Relaxed structures: amorphous As42S58

A learned potential made each cell by melting and quenching, and set its density. DFT then relaxed only the atoms.

A cell of the glass (As34S47), relaxed in r2SCAN-D3:
81
Lattice="13.0551 0 0 0 13.0551 0 0 0 13.0551" pbc="T T T"
As 10.612 5.077 0.334
As 12.491 1.824 0.615
S 1.211 3.279 0.638
S 11.09 7.221 0.634
As 6.176 0.03 0.719
S 4.274 1.205 1.092
As 1.41 10.494 1.058
S 7.881 8.334 1.414
S 8.721 2.448 1.526
S 5.779 5.32 2.118
S 10.883 9.982 2.092
S 5.391 11.404 2.105
S 12.718 0.334 2.353
As 9.863 7.949 2.415
S 2.323 8.821 2.415
As 9.656 4.202 2.539
As 3.518 12.607 2.459
As 6.28 7.482 2.79
S 11.79 3.54 3.131
S 8.419 11.958 3.13
As 0.431 7.956 3.226
S 1.342 5.873 3.786
As 10.385 11.197 3.934
As 11.556 1.431 3.979
As 6.542 4.534 4.095
S 3.948 0.919 4.205
S 7.556 6.59 4.456
S 7.738 12.591 4.941
As 4.029 6.74 5.33
S 0.187 8.887 5.303
S 9.413 9.616 5.3
S 5.847 9.641 5.356
S 0.233 1.66 5.461
As 0.761 12.528 5.53
S 4.837 4.628 5.563
As 11.913 7.129 5.818
As 3.277 12.583 5.806
As 0.811 5.453 5.891
As 7.655 10.704 6.238
S 8.555 2.65 6.397
As 9.54 4.626 6.446
As 5.869 7.815 6.752
S 2.507 6.583 6.973
S 3.27 1.185 7.303
S 0.628 12.001 7.718
S 11.256 3.677 7.764
As 9.092 7.656 7.908
S 11.431 7.392 7.992
As 2.953 9.458 8.032
S 10.135 0.19 8.1
S 8.355 5.514 8.152
As 9.523 2.255 8.565
S 4.906 8.49 8.655
As 2.307 13.052 8.926
S 3.285 3.718 9.107
S 3.79 11.336 9.059
S 11.451 10.544 9.626
As 1.181 3.118 9.814
S 1.785 8.576 9.784
As 11.587 12.821 9.874
S 5.947 2.036 10.04
As 11.344 4.729 9.967
As 8.126 10.313 9.998
S 0.461 5.225 10.114
S 8.643 8.068 10.075
S 4.195 5.195 10.198
S 7.175 0.443 10.443
S 11.369 2.677 10.766
As 1.471 10.45 10.979
As 10.106 10.482 11.467
As 5.544 12.221 11.493
S 6.718 10.306 11.789
S 10.278 12.724 11.753
As 2.145 2.145 11.973
S 4.56 4.574 12.101
As 5.979 2.751 12.194
S 0.632 0.458 12.278
As 8.511 3 12.294
S 8.573 5.22 12.424
S 0.105 9.5 12.516
S 3.109 10.526 12.628

A cell of the glass (As34S47), relaxed in r2SCAN-D3:
81
Lattice="13.0551 0 0 0 13.0551 0 0 0 13.0551" pbc="T T T"
S 12.619 11.578 0.005
As 4.278 2.065 0.122
S 4.326 7.226 0.143
S 2.996 10.456 0.161
S 9.109 12.479 0.215
S 9.056 2.765 0.566
S 10.13 9.489 1.238
S 2.033 0.262 1.346
As 6.998 3.529 1.257
S 1.131 7.759 1.443
As 8.255 10.761 1.423
S 2.142 4.211 1.569
As 5.926 1.341 1.849
As 9.164 0.975 1.918
As 8.778 6.077 1.893
As 3.223 7.04 2.121
As 1.72 9.899 2.052
S 11.346 1.328 2.463
As 6.737 7.309 2.759
As 10.042 7.978 2.934
As 0.347 4.405 3.038
S 3.486 9.087 3.16
As 11.802 12.289 3.195
S 4.79 2.104 3.624
S 9.162 4.698 3.596
S 5.117 11.823 3.913
S 8.166 8.594 4.037
S 6.02 5.912 4.317
S 1.21 2.92 4.513
S 0.925 6.094 4.473
S 9.953 12.014 4.491
As 0.327 12.521 5.139
As 5.569 0.626 5.168
As 7.965 5.519 5.4
As 10.631 10.047 5.402
As 5.44 10.167 5.419
S 12.893 10.328 5.49
As 1.247 4.543 6.112
S 7.183 3.568 6.217
S 3.655 0.85 6.386
S 3.511 4.657 6.426
S 3.515 10.315 6.617
S 6.986 11.31 6.648
S 12.078 0.428 6.679
S 10.122 10.46 7.58
As 8.041 9.597 7.724
As 8.794 3.214 7.803
As 3.895 12.2 7.868
As 0.734 1.151 7.988
S 8.175 1.08 8.157
S 11.683 6.86 8.395
As 4.035 4.706 8.633
S 1.753 12.3 8.663
S 9.761 6.787 9.099
As 5.228 8.248 9.201
S 3.475 6.811 9.323
S 2.007 3.966 9.383
S 7.721 3.827 9.732
S 7.617 10.54 9.761
S 11.262 12.362 9.822
S 5.226 1.261 9.988
S 10.879 2.38 10.17
As 13.052 7.493 10.163
S 0.319 9.717 10.232
As 12.666 0.966 10.281
As 7.478 1.624 10.284
S 6.702 7.23 10.649
S 4.235 9.716 10.574
As 11.898 4.289 10.676
S 2.38 3.164 11.235
As 9.993 5.818 11.153
As 8.092 8.919 11.302
As 11.592 10.674 11.279
S 4.828 0.306 11.746
S 11.566 7.299 11.851
As 2.872 8.498 11.964
S 5.825 3.571 12.372
As 1.617 12.415 12.513
As 1.353 4.808 12.579
S 12.371 3.866 12.854
S 6.832 9.85 12.959

A cell of the glass (As34S47), relaxed in r2SCAN-D3:
81
Lattice="13.0551 0 0 0 13.0551 0 0 0 13.0551" pbc="T T T"
S 11.804 1.678 0.031
As 10.386 9.16 0.04
As 6.79 11.979 0.004
As 7.797 4.488 0.069
S 11.546 11.14 0.08
As 9.553 1.354 0.372
As 1.978 4.93 0.371
S 9.504 5.85 0.753
S 3.907 6.141 0.815
S 4.688 11.583 0.848
S 7.176 8.425 0.985
As 3.189 8.231 1.237
S 1.02 12.535 1.463
S 2.539 3.125 1.634
As 8.783 9.817 1.843
As 10.854 4.415 1.86
S 1.037 7.902 1.924
S 9.47 2.68 2.217
As 12.418 11.168 2.203
As 5.446 10.795 2.863
S 10.765 12.507 2.993
S 10.136 8.576 3.174
S 6.978 12.455 3.309
As 1.567 0.621 3.359
S 12.933 2.131 3.663
S 4.705 2.971 4.093
S 3.675 11.473 4.093
As 1.382 7.741 4.202
S 3.619 7.946 4.271
S 1.345 5.473 4.551
As 11.754 0.525 4.76
As 8.992 7.465 4.793
S 0.592 12.309 4.913
S 7.741 1.873 5.184
As 6.321 0.133 5.335
S 10.89 6.317 5.258
As 6.302 3.537 5.641
As 3.643 9.785 5.646
As 3.22 2.753 5.787
S 5.825 9.352 5.936
As 3.079 5.253 6.011
S 10.212 3.224 6.564
S 9.224 8.678 6.734
S 7.732 12.089 6.787
As 11.22 7.625 7.142
S 4.96 2.695 7.275
As 12.185 4.073 7.405
S 9.829 1.485 7.632
As 8.27 5.631 7.563
S 4.455 11.958 7.617
As 6.313 10.671 7.772
S 0.086 2.145 8.001
S 2.192 5.168 8.109
S 6.439 6.707 8.456
As 1.538 7.322 8.482
S 1.524 12.061 8.603
S 7.688 3.761 8.694
S 3.427 8.472 9.035
As 10.106 6.472 9.071
S 11.379 12.275 9.125
As 11.36 1.504 9.312
S 11.351 4.639 9.44
As 3.509 11.925 9.679
As 6.112 4.943 9.839
S 12.626 9.525 9.887
S 3.583 1.153 9.966
As 0.123 11.694 10.353
S 0.87 6.537 10.537
As 5.719 1.588 10.75
S 6.47 12.468 10.876
As 3.908 7.545 11.033
S 9.069 9.601 11.329
S 7.454 5.936 11.411
S 2.524 3.792 11.548
As 0.157 8.291 11.674
S 8.748 2.792 11.877
S 2.626 9.017 12.131
As 6.934 9.594 12.144
As 2.959 1.934 12.776
S 5.271 2.097 12.896
S 11.863 3.691 12.964

A cell of the glass (As34S47), relaxed in r2SCAN-D3:
81
Lattice="13.0551 0 0 0 13.0551 0 0 0 13.0551" pbc="T T T"
As 3.644 5.295 0.232
S 5.192 11.334 0.345
S 4.527 3.194 0.439
S 12.113 2.063 0.511
As 7.94 4.741 0.513
S 7.779 9.356 1.111
As 3.735 12.784 1.201
S 12.137 6.65 1.447
As 0.493 8.425 1.69
As 7.017 11.448 1.715
S 5.002 6.153 1.788
S 1.954 11.425 1.88
As 9.119 1.801 2.016
As 5.976 4.031 1.954
S 9.412 4.113 2.107
S 6.943 1.447 2.278
S 2.206 7.283 2.61
S 10.756 11.652 2.686
As 10.58 9.433 3.168
As 4.493 12.643 3.598
S 1.5 1.07 3.744
S 5.849 10.909 3.672
As 4.521 2.193 4.019
S 10.007 1.555 4.149
As 2.117 11.923 4.068
As 9.326 12.457 4.265
S 0.093 5.437 4.448
S 6.862 5.796 4.616
As 2.343 8.287 4.646
S 8.825 9.393 4.644
As 7.545 3.604 4.914
S 12.032 9.409 4.954
S 2.549 2.087 5.179
S 4.451 7.992 5.295
As 11.353 4.478 5.503
As 4.791 5.743 5.552
S 5.718 2.559 5.84
As 0.693 6.874 6.058
S 10.298 12.13 6.299
As 10.269 9.828 6.354
S 12.335 2.943 6.873
As 7.022 12.353 6.888
S 8.474 3.787 6.961
S 11.191 5.939 7.261
S 7.049 10.105 7.303
S 1.679 5.487 7.576
S 5.411 5.541 7.726
As 7.67 5.818 7.662
S 4.945 12.876 7.798
As 12.738 4.643 8.333
S 0.063 9.163 8.379
S 0.852 12.549 8.505
S 8.039 0.187 8.7
As 3.693 9.99 8.685
As 6.109 10.26 9.359
S 3.258 7.972 9.51
S 10.829 11.348 9.645
As 6.008 0.449 9.746
S 5.751 2.714 9.748
S 12.049 7.986 9.67
As 13.051 10.919 9.833
S 8.078 5.363 9.862
As 2.424 0.094 10.028
As 7.968 3.125 9.992
S 6.612 8.211 10.098
S 10.887 1.441 10.325
S 3.183 11.1 10.613
S 0.833 3.253 11.102
As 4.687 7.897 11.29
S 4.85 5.664 11.363
As 0.254 7.036 11.382
As 10.998 12.584 11.542
As 11.618 3.154 11.633
S 1.311 12.972 12.023
S 8.372 2.946 12.256
As 8.953 9.914 12.259
S 8.835 12.207 12.288
As 11.112 7.302 12.626
S 1.372 8.576 12.589
As 1.242 2.025 12.947
S 11.142 9.559 12.917

A cell of the glass (As34S47), relaxed in r2SCAN-D3:
81
Lattice="13.0551 0 0 0 13.0551 0 0 0 13.0551" pbc="T T T"
As 4.13 4.711 0.128
As 6.593 5.026 0.102
As 0.942 3.941 0.169
S 8.525 0.224 0.324
S 11.001 8.266 0.859
As 4.823 11.598 1.049
S 4.178 2.692 1.142
S 12.006 4.781 1.139
As 12.786 9.581 1.377
As 9.498 9.789 1.655
As 11.176 1.442 1.984
S 4.004 5.798 2.11
S 3.216 10.361 2.089
S 11.266 11.065 2.3
As 9.082 0.172 2.55
As 10.638 3.797 2.601
S 7.573 1.829 2.981
As 4.351 3.792 3.157
S 12.79 0.884 3.406
S 8.856 8.582 3.483
S 2.203 3.44 3.803
S 5.609 8.387 3.868
As 7.208 9.984 4.118
S 2.283 8.068 4.224
As 3.832 9.718 4.209
S 4.914 12.893 4.423
S 11.585 3.966 4.661
As 6.422 1.507 4.901
As 2.936 0.599 5.37
As 11.773 0.777 5.452
As 9.476 3.955 5.586
S 4.222 5.423 5.684
S 12.452 11.676 5.702
S 9.228 6.203 5.799
S 8.018 0.287 6.001
As 2.465 3.989 5.98
S 10.76 8.849 6.108
As 1.328 8.749 6.181
S 7.69 9.888 6.358
S 3.792 2.233 6.639
S 0.292 1.73 6.821
S 0.375 6.789 6.752
S 2.79 12.158 7.094
As 10.993 10.803 7.213
S 6.778 3.577 7.283
As 5.962 11.001 7.34
S 3.177 8.491 7.526
S 10.182 3.471 7.672
As 5.133 5.04 7.755
S 6.294 6.971 7.767
As 11.635 7.696 7.832
S 7.077 13.002 7.765
As 8.481 6.601 7.893
As 0.994 13.045 8.175
S 12.356 9.699 8.692
As 8.38 4.242 8.773
As 1.991 8.426 9.431
S 6.211 9.916 9.352
S 2.163 1.359 9.611
S 2.486 10.626 9.965
S 9.162 8.645 10.435
S 9.881 12.11 10.372
S 3.675 7.487 10.597
As 0.287 1.966 10.732
S 0.609 4.213 10.991
S 10.268 2.279 11.079
As 6.617 11.302 11.087
S 9.954 5.513 11.246
S 6.608 6.643 11.574
As 8.948 10.521 11.671
S 7.128 3.27 11.856
As 2.265 10.452 12.148
As 10.52 0.302 12.229
As 8.732 7.218 12.152
As 9.25 3.684 12.516
S 0.75 7.295 12.525
S 0.073 10.802 12.492
As 2.808 7.747 12.671
S 5.748 9.969 12.748
S 3.293 12.404 12.655
S 0.801 1.685 12.945

A cell of the glass (As34S47), relaxed in r2SCAN-D3:
81
Lattice="13.0551 0 0 0 13.0551 0 0 0 13.0551" pbc="T T T"
S 4.611 6.202 0.053
As 7.188 12.521 0.104
As 12.694 1.303 0.402
As 2.419 3.646 0.993
S 7.148 8.312 1.237
S 4.582 0.977 1.331
As 4.936 7.939 1.474
S 11.705 8.736 1.483
S 7.241 2.567 1.624
As 12.317 6.516 1.567
As 8.537 4.412 1.832
S 11.882 12.777 1.818
As 9.076 1.231 1.891
S 0.613 2.692 1.891
S 10.323 3.083 2.315
S 3.101 11.173 2.349
As 3.037 0.289 2.852
S 5.775 4.9 3.291
S 10.96 5.988 3.321
S 5.088 6.798 3.477
As 1.193 10.583 3.496
S 7.735 4.958 3.939
As 12.976 12.655 3.894
As 9.367 0.613 4.32
S 8.164 11.758 4.41
S 1.654 6.104 4.592
S 4.352 0.21 4.697
As 11.631 7.581 4.845
S 3.808 9.021 4.827
S 11.617 11.132 4.771
S 1.941 2.628 4.934
As 7.61 2.027 5.416
S 9.57 8.434 5.388
As 4.102 2.332 5.572
As 2.391 10.613 5.7
As 12.166 4.172 6.029
As 2.806 7.44 6.079
As 1.604 4.477 6.177
S 9.102 3.485 6.371
As 8.058 11.577 6.607
S 11.809 6.307 6.725
S 1.212 8.933 6.715
S 6.742 8.147 6.802
S 7.197 0.556 7.129
As 8.798 7.11 7.051
S 5.911 4.566 7.329
S 10.179 12.34 7.387
S 0.493 12.352 7.384
As 11.902 10.77 7.49
S 3.675 1.833 7.72
As 9.909 2.369 8.146
S 12.002 3.338 8.117
S 4.299 9.457 8.497
As 4.729 5.979 8.715
S 9.715 8.447 8.731
As 5.456 2.876 8.771
As 6.52 8.915 8.925
As 2.037 12.21 9.118
S 8.766 3.518 9.792
As 9.666 11.949 9.785
S 10.793 7.112 9.881
S 11.578 10.848 9.902
S 6.349 6.97 10.029
S 4.263 4.277 10.118
S 1.476 10.34 10.27
S 1.039 0.753 10.398
S 2.479 7.184 10.417
As 3.456 9.254 10.572
S 10.597 0.702 10.737
S 7.143 0.685 11.218
As 8.947 2.072 11.524
As 10.205 7.747 11.978
S 1.527 4.751 12.282
As 7.228 9.44 12.287
As 1.641 0.099 12.477
S 5.583 11.047 12.528
S 12.025 9.025 12.557
As 3.393 1.807 12.67
As 2.451 6.779 12.662
S 8.858 10.945 12.796
S 11.012 5.809 12.889
